Relaxed structures: Fm-3m RbF(100) on Pm-3m SrTiO3(100)

5 cells of RbF(100) on 5 of SrTiO3(100), with [03-1] along [012]; the film is strained by −1.2% and −1.2% in the plane and +0.8% along its normal. The learned potential PET-MAD placed the film on the substrate, for up to three pairs of terminations. DFT then relaxed up to 6 Å on each side of the interface, with the rest of the substrate held and the rest of the film rigid, and the same atoms of each slab alone.

The interface (35 F, 75 O, 35 Rb, 25 Sr and 25 Ti atoms), relaxed in r2SCAN+rVV10:
195
Lattice="3.902 7.804 0 -7.804 3.902 0 0 0 51.2" pbc="T T F"
O -1.954 1.948 6.858
O -5.856 5.85 6.858
O -1.954 5.85 6.858
O 1.948 5.85 6.858
O -1.954 9.752 6.858
Sr -7.8 3.904 7.067
Sr -3.898 3.904 7.067
Sr 0.004 3.904 7.067
Sr -3.898 7.806 7.067
Sr 0.004 7.806 7.067
O -0.001 1.949 8.804
Ti -1.95 1.952 8.759
O -5.854 3.9 8.803
O -1.952 3.9 8.803
O 1.95 3.9 8.803
Ti -5.852 5.854 8.759
O -3.903 5.851 8.804
Ti -1.95 5.854 8.759
O -0.001 5.851 8.804
Ti 1.952 5.854 8.759
O -1.952 7.802 8.803
O 1.95 7.802 8.803
O -3.903 9.753 8.804
Ti -1.95 9.756 8.759
O -0.001 9.753 8.804
O -1.952 1.949 10.77
Sr -7.802 3.903 10.812
Sr -3.9 3.903 10.812
Sr 0.002 3.903 10.812
O -5.854 5.851 10.77
O -1.952 5.851 10.77
O 1.95 5.851 10.77
Sr -3.9 7.805 10.812
Sr 0.002 7.805 10.812
O -1.952 9.753 10.77
O -3.902 1.951 12.705
Ti -1.951 1.951 12.705
O 0 1.951 12.705
O -5.853 3.902 12.705
O -1.951 3.902 12.705
O 1.951 3.902 12.705
Ti -5.853 5.853 12.705
O -3.902 5.853 12.705
Ti -1.951 5.853 12.705
O 0 5.853 12.705
Ti 1.951 5.853 12.705
O -1.951 7.804 12.705
O 1.951 7.804 12.705
O -3.902 9.755 12.705
Ti -1.951 9.755 12.705
Sr 0 0 14.656
O -1.951 1.951 14.656
Sr -3.902 3.902 14.656
Sr 0 3.902 14.656
O -5.853 5.853 14.656
O -1.951 5.853 14.656
O 1.951 5.853 14.656
Sr -3.902 7.804 14.656
Sr 0 7.804 14.656
O -1.951 9.755 14.656
O -3.902 1.951 16.607
Ti -1.951 1.951 16.607
O 0 1.951 16.607
O -5.853 3.902 16.607
O -1.951 3.902 16.607
O 1.951 3.902 16.607
Ti -5.853 5.853 16.607
O -3.902 5.853 16.607
Ti -1.951 5.853 16.607
O 0 5.853 16.607
Ti 1.951 5.853 16.607
O -1.951 7.804 16.607
O 1.951 7.804 16.607
O -3.902 9.755 16.607
Ti -1.951 9.755 16.607
Sr 0 0 18.558
O -1.951 1.951 18.558
Sr -3.902 3.902 18.558
Sr 0 3.902 18.558
O -5.853 5.853 18.558
O -1.951 5.853 18.558
O 1.951 5.853 18.558
Sr -3.902 7.804 18.558
Sr 0 7.804 18.558
O -1.951 9.755 18.558
O -5.87 3.925 20.425
Ti -1.937 1.929 20.541
O -3.914 1.965 20.508
O -0.011 1.962 20.519
O -1.961 3.909 20.507
O 1.939 3.903 20.492
Ti -5.835 5.814 20.461
Ti -1.919 5.818 20.549
Ti 1.97 5.812 20.454
O -3.916 5.872 20.525
O 0 5.871 20.496
O 1.944 7.811 20.538
Ti -1.93 9.743 20.457
O -3.913 9.764 20.468
O -1.959 7.833 20.55
O 1.978 5.807 22.422
O -1.999 9.943 22.409
Sr -0.028 0.026 22.523
O -1.967 1.99 22.51
O -5.896 5.796 22.464
O -1.939 5.825 22.475
Sr -3.855 7.729 22.487
Sr 0.02 7.786 22.54
Sr -0.054 3.849 22.603
Sr -3.794 3.886 22.598
Ti 2.009 5.754 24.21
O -1.987 7.906 24.214
Ti -1.948 9.743 24.196
Ti -5.783 5.787 24.271
O -3.976 1.999 24.379
O 1.919 3.901 24.424
O -3.948 5.912 24.374
O 0.029 5.894 24.351
O 1.927 7.786 24.36
O -3.941 9.76 24.4
Ti -1.923 1.825 24.498
O -0.068 1.97 24.459
O -1.968 4.004 24.521
Ti -1.849 5.832 24.477
O -5.914 3.951 24.557
F -1.765 6.368 26.367
F -2.158 1.698 26.491
Rb -4.216 7.601 26.915
Rb 1.162 6.718 27.227
Rb -1.072 10.182 27.246
Rb 0.526 1.238 27.288
Rb -1.835 4.108 27.543
F 0.887 4.051 27.646
F -3.817 10.26 27.609
F -4.559 4.919 27.664
F 1.181 6.817 30.123
F -1.029 9.802 30.064
F 0.407 1.282 30.237
Rb -1.528 7.088 30.248
Rb -3.834 10.23 30.236
Rb -2.245 1.667 30.327
Rb 0.949 4.016 30.264
F -1.867 4.37 30.311
Rb -4.653 4.824 30.286
F -4.151 7.519 30.335
Rb 0.467 1.27 33.066
F -2.265 1.66 33.066
F 0.857 4.002 33.066
Rb -1.874 4.392 33.066
F -4.606 4.782 33.066
Rb 1.247 6.733 33.066
F -1.484 7.123 33.066
Rb -4.216 7.513 33.066
Rb -1.094 9.854 33.066
F -3.825 10.245 33.066
F 0.467 1.27 35.882
Rb -2.265 1.66 35.882
Rb 0.857 4.002 35.882
F -1.874 4.392 35.882
Rb -4.606 4.782 35.882
F 1.247 6.733 35.882
Rb -1.484 7.123 35.882
F -4.216 7.513 35.882
F -1.094 9.854 35.882
Rb -3.825 10.245 35.882
Rb 0.467 1.27 38.697
F -2.265 1.66 38.697
F 0.857 4.002 38.697
Rb -1.874 4.392 38.697
F -4.606 4.782 38.697
Rb 1.247 6.733 38.697
F -1.484 7.123 38.697
Rb -4.216 7.513 38.697
Rb -1.094 9.854 38.697
F -3.825 10.245 38.697
F 0.468 1.276 41.541
Rb -2.257 1.668 41.508
Rb 0.865 4.009 41.508
F -1.873 4.397 41.541
Rb -4.598 4.79 41.508
F 1.249 6.739 41.541
Rb -1.477 7.131 41.508
F -4.214 7.519 41.541
F -1.092 9.86 41.541
Rb -3.818 10.252 41.508
Rb 0.465 1.271 44.334
F -2.268 1.66 44.276
F 0.854 4.001 44.276
Rb -1.876 4.393 44.334
F -4.609 4.782 44.276
Rb 1.246 6.734 44.334
F -1.487 7.123 44.276
Rb -4.217 7.514 44.334
Rb -1.096 9.855 44.334
F -3.829 10.245 44.276

The strained slab of Fm-3m RbF(100) alone (35 F and 35 Rb atoms), relaxed in r2SCAN+rVV10:
70
Lattice="3.902 7.804 0 -7.804 3.902 0 0 0 30.24" pbc="T T F"
Rb 0.461 1.254 6.667
F -2.272 1.644 6.725
F 0.85 3.985 6.725
Rb -1.88 4.376 6.667
F -4.613 4.765 6.725
Rb 1.242 6.717 6.667
F -1.491 7.107 6.725
Rb -4.221 7.497 6.667
Rb -1.1 9.838 6.667
F -3.832 10.228 6.725
F 0.46 1.254 9.466
Rb -2.27 1.644 9.496
Rb 0.852 3.985 9.496
F -1.881 4.376 9.466
Rb -4.611 4.766 9.496
F 1.24 6.717 9.466
Rb -1.489 7.107 9.496
F -4.223 7.497 9.466
F -1.101 9.838 9.466
Rb -3.83 10.228 9.496
Rb 0.463 1.253 12.305
F -2.269 1.643 12.305
F 0.853 3.984 12.305
Rb -1.878 4.375 12.305
F -4.61 4.765 12.305
Rb 1.243 6.716 12.305
F -1.488 7.106 12.305
Rb -4.22 7.496 12.305
Rb -1.098 9.837 12.305
F -3.829 10.228 12.305
F 0.463 1.253 15.121
Rb -2.269 1.643 15.121
Rb 0.853 3.984 15.121
F -1.878 4.375 15.121
Rb -4.61 4.765 15.121
F 1.243 6.716 15.121
Rb -1.488 7.106 15.121
F -4.22 7.496 15.121
F -1.098 9.837 15.121
Rb -3.829 10.228 15.121
Rb 0.463 1.253 17.936
F -2.269 1.643 17.936
F 0.853 3.984 17.936
Rb -1.878 4.375 17.936
F -4.61 4.765 17.936
Rb 1.243 6.716 17.936
F -1.488 7.106 17.936
Rb -4.22 7.496 17.936
Rb -1.098 9.837 17.936
F -3.829 10.228 17.936
Rb -2.261 1.651 20.747
Rb 0.861 3.992 20.747
Rb -4.602 4.772 20.747
Rb -1.481 7.114 20.747
Rb -3.822 10.235 20.747
F 0.464 1.259 20.78
F -1.877 4.38 20.78
F 1.245 6.721 20.78
F -4.218 7.502 20.78
F -1.096 9.843 20.78
F -2.272 1.643 23.515
F 0.85 3.984 23.515
F -4.613 4.765 23.515
F -1.491 7.106 23.515
F -3.832 10.228 23.515
Rb 0.461 1.254 23.573
Rb -1.88 4.376 23.573
Rb 1.242 6.717 23.573
Rb -4.221 7.497 23.573
Rb -1.099 9.838 23.573

The interface (35 F, 75 O, 35 Rb, 25 Sr and 25 Ti atoms), relaxed in r2SCAN+rVV10:
195
Lattice="3.902 7.804 0 -7.804 3.902 0 0 0 50.4" pbc="T T F"
O -3.856 1.98 6.583
O 0.046 1.979 6.583
O -5.815 3.937 6.577
O -1.913 3.937 6.577
O -3.856 5.881 6.583
O 0.046 5.881 6.583
O -5.815 7.839 6.577
O -1.913 7.839 6.577
O 1.989 7.839 6.577
O -3.856 9.783 6.583
Ti -2.012 1.904 6.671
Ti -5.914 5.806 6.671
Ti -2.012 5.806 6.671
Ti 1.89 5.806 6.671
Ti -2.012 9.708 6.671
Sr -3.937 3.886 8.411
Sr -0.035 3.886 8.411
Sr -3.937 7.787 8.411
Sr -0.035 7.787 8.411
Sr 3.867 7.787 8.411
O -1.932 1.957 8.511
O -5.834 5.859 8.511
O -1.932 5.859 8.511
O 1.97 5.859 8.511
O -1.932 9.761 8.511
Ti -1.994 1.948 10.479
O -3.88 1.952 10.461
O 0.022 1.952 10.461
O -5.825 3.902 10.462
O -1.923 3.902 10.462
Ti -5.896 5.85 10.479
Ti -1.994 5.85 10.479
Ti 1.908 5.85 10.479
O -3.88 5.854 10.461
O 0.022 5.854 10.461
O -5.825 7.804 10.462
O -1.923 7.804 10.462
O 1.979 7.804 10.462
O -3.88 9.756 10.461
Ti -1.994 9.752 10.479
Sr 0 0 12.401
O -1.951 1.951 12.401
Sr -3.902 3.902 12.401
Sr 0 3.902 12.401
O -5.853 5.853 12.401
O -1.951 5.853 12.401
O 1.951 5.853 12.401
Sr -3.902 7.804 12.401
Sr 0 7.804 12.401
O -1.951 9.755 12.401
O -3.902 1.951 14.352
Ti -1.951 1.951 14.352
O 0 1.951 14.352
O -5.853 3.902 14.352
O -1.951 3.902 14.352
O 1.951 3.902 14.352
Ti -5.853 5.853 14.352
O -3.902 5.853 14.352
Ti -1.951 5.853 14.352
O 0 5.853 14.352
Ti 1.951 5.853 14.352
O -1.951 7.804 14.352
O 1.951 7.804 14.352
O -3.902 9.755 14.352
Ti -1.951 9.755 14.352
Sr 0 0 16.303
O -1.951 1.951 16.303
Sr -3.902 3.902 16.303
Sr 0 3.902 16.303
O -5.853 5.853 16.303
O -1.951 5.853 16.303
O 1.951 5.853 16.303
Sr -3.902 7.804 16.303
Sr 0 7.804 16.303
O -1.951 9.755 16.303
O -3.902 1.951 18.254
Ti -1.951 1.951 18.254
O 0 1.951 18.254
O -5.853 3.902 18.254
O -1.951 3.902 18.254
O 1.951 3.902 18.254
Ti -5.853 5.853 18.254
O -3.902 5.853 18.254
Ti -1.951 5.853 18.254
O 0 5.853 18.254
Ti 1.951 5.853 18.254
O -1.951 7.804 18.254
O 1.951 7.804 18.254
O -3.902 9.755 18.254
Ti -1.951 9.755 18.254
Sr 0 0 20.142
O -1.957 1.962 20.198
Sr -3.89 3.919 20.157
Sr -0.018 3.915 20.157
O 1.942 5.847 20.198
O -5.842 5.859 20.198
O -1.951 5.853 20.187
Sr -3.886 7.791 20.157
Sr -0.014 7.788 20.157
O -1.944 9.745 20.198
O 0.007 1.955 22.14
O -5.85 3.896 22.141
O 1.947 7.81 22.141
O -3.908 9.752 22.142
O -3.901 1.952 22.18
Ti -1.961 1.987 22.181
O -1.952 3.905 22.16
O 1.952 3.902 22.179
O -0.003 5.85 22.159
Ti 1.916 5.845 22.18
Ti -5.819 5.86 22.183
O -3.899 5.855 22.159
O -1.947 7.802 22.16
Ti -1.945 9.722 22.182
Ti -1.954 5.854 22.269
Sr -0.005 0.002 23.744
Sr 0.018 3.776 23.943
Sr 0.128 7.818 23.945
Sr -4.035 3.882 23.953
Sr -3.92 7.938 23.954
O -1.917 1.974 24.106
O -5.83 5.822 24.107
O -1.95 5.855 24.128
O 1.928 5.881 24.106
O -1.979 9.734 24.107
F 0.372 2.829 26.741
F -4.927 3.548 26.708
F 1.077 8.137 26.72
F -4.221 8.842 26.694
Rb -2.263 3.063 26.884
Rb -7.765 3.892 26.948
Rb 0.854 5.501 26.879
Rb -4.689 6.181 26.889
Rb -1.587 8.613 26.887
F -1.918 5.84 27.248
F -7.769 3.885 29.635
Rb 0.401 2.756 29.694
Rb -4.999 3.519 29.693
F 0.871 5.448 29.75
F -4.702 6.23 29.749
Rb 1.166 8.158 29.697
F -1.529 8.625 29.749
Rb -4.238 8.923 29.698
F -2.311 3.052 29.751
Rb -1.913 5.836 29.813
F 0.43 2.715 32.543
Rb -2.302 3.105 32.543
F -5.033 3.495 32.543
Rb -7.764 3.885 32.543
Rb 0.82 5.446 32.543
F -1.912 5.836 32.543
Rb -4.643 6.226 32.543
F 1.21 8.177 32.543
Rb -1.521 8.568 32.543
F -4.253 8.958 32.543
Rb 0.43 2.715 35.358
F -2.302 3.105 35.358
Rb -5.033 3.495 35.358
F -7.764 3.885 35.358
F 0.82 5.446 35.358
Rb -1.912 5.836 35.358
F -4.643 6.226 35.358
Rb 1.21 8.177 35.358
F -1.521 8.568 35.358
Rb -4.253 8.958 35.358
F 0.43 2.715 38.174
Rb -2.302 3.105 38.174
F -5.033 3.495 38.174
Rb -7.764 3.885 38.174
Rb 0.82 5.446 38.174
F -1.912 5.836 38.174
Rb -4.643 6.226 38.174
F 1.21 8.177 38.174
Rb -1.521 8.568 38.174
F -4.253 8.958 38.174
Rb 0.437 2.722 40.984
F -2.3 3.111 41.017
Rb -5.026 3.503 40.984
F -7.763 3.891 41.017
F 0.821 5.452 41.017
Rb -1.904 5.844 40.984
F -4.641 6.232 41.017
Rb 1.218 8.185 40.984
F -1.52 8.573 41.017
Rb -4.245 8.965 40.984
F 0.427 2.715 43.753
Rb -2.303 3.106 43.811
F -5.036 3.495 43.753
Rb -7.766 3.886 43.811
Rb 0.818 5.447 43.811
F -1.915 5.836 43.753
Rb -4.644 6.227 43.811
F 1.207 8.177 43.753
Rb -1.523 8.569 43.811
F -4.256 8.958 43.753
